Relaxed surfaces of SbCa2Pd6 (R-3m)

Miller indices refer to the conventional cell with roughly a = 5.9 Å, c = 17.1 Å. A slab's termination, or an adsorbate's site, needn't be the most stable one. Unless it was free, the lattice is the bulk crystal's, which may come from another functional.

A (0001) slab (12 Ca, 36 Pd and 6 Sb atoms), relaxed in r2SCAN:
54
Lattice="5.7389 0 0 0 9.9401 0 0 0 33.1196" pbc="T T F"
Sb 0 9.915 7.547
Ca 0 3.356 8.91
Ca 2.869 8.242 8.894
Pd 1.496 0.882 9.422
Pd 4.243 0.882 9.422
Pd 0 8.154 9.426
Pd 2.869 3.389 9.515
Pd 1.496 5.753 9.519
Pd 4.243 5.753 9.519
Pd 2.869 0.042 11.611
Pd 1.49 2.455 11.636
Pd 4.249 2.455 11.636
Pd 0 5.03 11.649
Pd 1.392 7.415 11.638
Pd 4.347 7.415 11.638
Ca 0 9.936 12.294
Ca 2.869 4.964 12.398
Sb 0 3.31 13.542
Sb 2.869 8.284 13.548
Ca 2.869 1.655 14.589
Ca 0 6.631 14.61
Pd 0 1.616 15.48
Pd 1.478 4.164 15.469
Pd 4.261 4.164 15.469
Pd 2.869 6.576 15.468
Pd 1.393 9.143 15.467
Pd 4.346 9.143 15.467
Pd 0 8.324 17.64
Pd 1.393 0.797 17.652
Pd 4.346 0.797 17.652
Pd 2.869 3.365 17.651
Pd 1.478 5.776 17.65
Pd 4.261 5.776 17.65
Ca 0 3.309 18.51
Ca 2.869 8.285 18.53
Sb 2.869 1.656 19.572
Sb 0 6.631 19.577
Ca 2.869 4.976 20.721
Ca 0 0.004 20.826
Pd 1.392 2.525 21.482
Pd 4.347 2.525 21.482
Pd 0 4.91 21.471
Pd 1.49 7.485 21.484
Pd 4.249 7.485 21.484
Pd 2.869 9.898 21.509
Pd 1.496 4.187 23.601
Pd 4.243 4.187 23.601
Pd 2.869 6.551 23.605
Pd 0 1.786 23.693
Pd 1.496 9.058 23.698
Pd 4.243 9.058 23.698
Ca 2.869 1.698 24.225
Ca 0 6.584 24.209
Sb 0 0.025 25.573

A (0001) slab (6 Ca, 18 Pd and 3 Sb atoms), relaxed in r2SCAN with the first 11 atoms held:
27
Lattice="5.7389 0 0 -2.8695 4.9701 0 0 0 32.0298" pbc="T T F"
Ca 0 0 12.453
Sb 0 3.313 13.543
Ca 2.869 1.657 14.633
Pd 0 1.609 15.472
Pd -1.476 4.166 15.472
Pd 1.476 4.166 15.472
Pd 1.393 0.804 17.648
Pd 4.346 0.804 17.648
Pd 2.869 3.361 17.648
Ca 0 3.313 18.487
Sb 2.869 1.657 19.576
Sb 0 0 7.514
Ca 0 3.313 8.813
Pd 1.479 0.854 9.438
Pd 4.26 0.854 9.438
Pd 2.869 3.263 9.438
Pd 2.869 0.051 11.62
Pd 1.479 2.459 11.62
Pd 4.26 2.459 11.62
Ca 0 0 20.744
Pd -1.379 2.517 21.467
Pd 1.379 2.517 21.467
Pd 0 4.906 21.467
Pd 0 1.603 23.61
Pd -1.481 4.169 23.61
Pd 1.481 4.169 23.61
Ca 2.869 1.657 24.099

A (10-14) slab (8 Ca, 24 Pd and 4 Sb atoms), relaxed in r2SCAN with the first 14 atoms held:
36
Lattice="5.7389 0 0 0 8.9618 0 0 0 27.7501" pbc="T T F"
Pd 2.869 0.495 11.924
Ca 0 4.94 11.893
Sb 2.869 6.898 12.202
Pd 2.869 4.339 12.48
Ca 0 8.857 12.512
Pd 1.476 2.279 13.548
Pd 4.263 2.279 13.548
Pd 1.393 6.23 14.202
Pd 4.346 6.23 14.202
Ca 2.869 8.615 15.239
Pd 0 4.17 15.27
Sb 0 1.612 15.548
Pd 0 8.015 15.826
Ca 2.869 3.57 15.857
Pd 1.433 7.709 7.609
Pd 4.306 7.709 7.609
Sb 0 3.198 8.747
Pd 0 5.719 8.746
Ca 2.869 0.914 8.769
Pd 0 0.646 9.118
Ca 2.869 5.113 9.219
Pd 1.398 7.546 10.234
Pd 4.341 7.546 10.234
Pd 1.474 2.57 10.81
Pd 4.265 2.57 10.81
Pd 1.396 5.94 16.94
Pd 4.343 5.94 16.94
Pd 1.472 0.964 17.516
Pd 4.267 0.964 17.516
Ca 0 3.397 18.531
Pd 2.869 7.864 18.632
Pd 2.869 2.79 19.004
Sb 2.869 5.312 19.003
Ca 0 7.596 18.981
Pd 1.437 0.801 20.141
Pd 4.302 0.801 20.141
